Relaxed surfaces of Ti2MoC2 (C2/m)

Miller indices refer to the conventional cell with roughly a = 9.6 Å, b = 4.4 Å, c = 6.0 Å, beta = 109.1°. A slab's termination, or an adsorbate's site, needn't be the most stable one. Unless it was free, the lattice is the bulk crystal's, which may come from another functional.

A (20-1) slab (12 C, 6 Mo and 12 Ti atoms), relaxed in r2SCAN:
30
Lattice="4.3561 0 0 2.1781 6.3206 0 0 0 25.6318" pbc="T T F"
C 4.356 1.167 7.415
C 4.356 5.207 7.41
Ti 2.178 1.017 7.581
Ti 2.178 5.363 7.554
Mo 4.356 3.197 7.963
Ti 4.356 1.034 9.622
Mo 2.178 3.185 9.573
C 2.178 5.315 9.624
C 2.178 1.077 9.657
Ti 4.356 5.364 9.669
Mo 2.178 1.105 11.736
C 2.178 3.18 11.734
Ti 2.178 5.227 11.737
Ti 4.356 3.197 11.811
C 4.356 5.285 11.767
Ti 4.356 5.283 13.82
Mo 4.356 1.055 13.896
C 4.356 3.195 13.865
Ti 2.178 3.254 13.895
C 2.178 5.301 13.898
Ti 2.178 1.126 16.01
C 4.356 1.083 15.975
Ti 4.356 3.116 15.963
C 2.178 3.166 16.007
Mo 2.178 5.296 16.058
Mo 4.356 5.283 17.669
Ti 4.356 1.143 18.05
Ti 2.178 3.117 18.078
C 2.178 0.992 18.216
C 4.356 3.274 18.222

A (010) slab (20 C, 10 Mo and 20 Ti atoms), relaxed in r2SCAN:
50
Lattice="6.0364 0 0 3.1927 8.9971 0 0 0 23.4122" pbc="T T F"
C 6.063 1.493 7.274
C 3.119 4.479 7.297
C 6.11 4.518 7.297
C 3.166 7.504 7.274
Ti 4.624 0.045 7.469
Ti 1.525 3.041 7.454
Ti 7.704 5.956 7.454
Ti 4.605 8.952 7.469
Mo 4.673 3.088 7.552
Mo 4.556 5.91 7.552
Mo 3.029 1.457 9.464
C 1.576 3.009 9.538
Ti 3.059 4.479 9.546
Ti 6.17 4.518 9.546
C 7.653 5.988 9.538
Mo 6.2 7.54 9.464
C 1.506 0 9.557
C 4.531 0 9.557
Ti 6.103 1.479 9.572
Ti 3.126 7.518 9.572
Ti 4.585 0.046 11.706
C 6.062 1.486 11.706
Ti 1.554 3.026 11.706
Mo 4.62 3.066 11.706
C 3.114 4.507 11.706
C 6.115 4.49 11.706
Mo 4.609 5.931 11.706
Ti 7.675 5.971 11.706
C 3.168 7.511 11.706
Ti 4.645 8.951 11.706
Ti 6.103 1.479 13.841
Ti 3.126 7.518 13.841
C 1.506 0 13.855
C 4.531 0 13.855
Mo 3.029 1.457 13.948
C 1.576 3.009 13.874
Ti 3.059 4.479 13.866
Ti 6.17 4.518 13.866
C 7.653 5.988 13.874
Mo 6.2 7.54 13.948
Ti 4.624 0.045 15.944
Mo 4.673 3.088 15.86
Mo 4.556 5.91 15.86
Ti 4.605 8.952 15.944
Ti 1.525 3.041 15.958
Ti 7.704 5.956 15.958
C 6.063 1.493 16.138
C 3.119 4.479 16.115
C 6.11 4.518 16.115
C 3.166 7.504 16.138

A (101) slab (20 C, 10 Mo and 20 Ti atoms), relaxed in r2SCAN:
50
Lattice="4.3561 0 0 0 12.8889 0 0 0 23.1932" pbc="T T F"
C 2.178 5.632 7.227
C 2.178 1.066 7.299
C 0 3.269 7.265
C 0 11.673 7.257
Ti 2.178 3.178 7.385
Ti 0 5.316 7.367
Ti 0 1.058 7.491
Mo 2.178 7.657 7.538
Mo 0 9.635 7.544
Ti 2.178 11.949 7.549
C 2.178 3.25 9.433
Ti 0 3.326 9.402
C 0 5.377 9.435
Ti 2.178 5.379 9.398
Mo 2.178 1.206 9.502
C 2.178 7.524 9.521
C 0 9.683 9.511
Mo 0 11.759 9.462
Ti 0 7.486 9.603
Ti 2.178 9.603 9.575
C 0 11.842 11.549
Ti 0 1.04 11.564
C 2.178 1.129 11.552
Mo 2.178 3.252 11.554
Mo 0 5.353 11.639
C 0 7.477 11.641
Ti 2.178 7.565 11.629
Ti 0 9.665 11.584
C 2.178 9.653 11.644
Ti 2.178 11.83 11.609
Ti 2.178 1.119 13.59
Ti 0 11.892 13.618
C 0 1.081 13.673
Mo 0 7.4 13.691
Mo 2.178 9.736 13.731
C 2.178 11.811 13.682
Ti 0 3.227 13.796
C 2.178 3.229 13.758
Ti 2.178 5.279 13.792
C 0 5.356 13.76
Ti 0 9.545 15.644
Mo 2.178 11.86 15.649
Mo 0 0.949 15.655
Ti 2.178 7.547 15.702
Ti 2.178 3.289 15.826
Ti 0 5.427 15.808
C 2.178 5.336 15.929
C 0 7.539 15.894
C 2.178 9.821 15.936
C 0 2.974 15.967
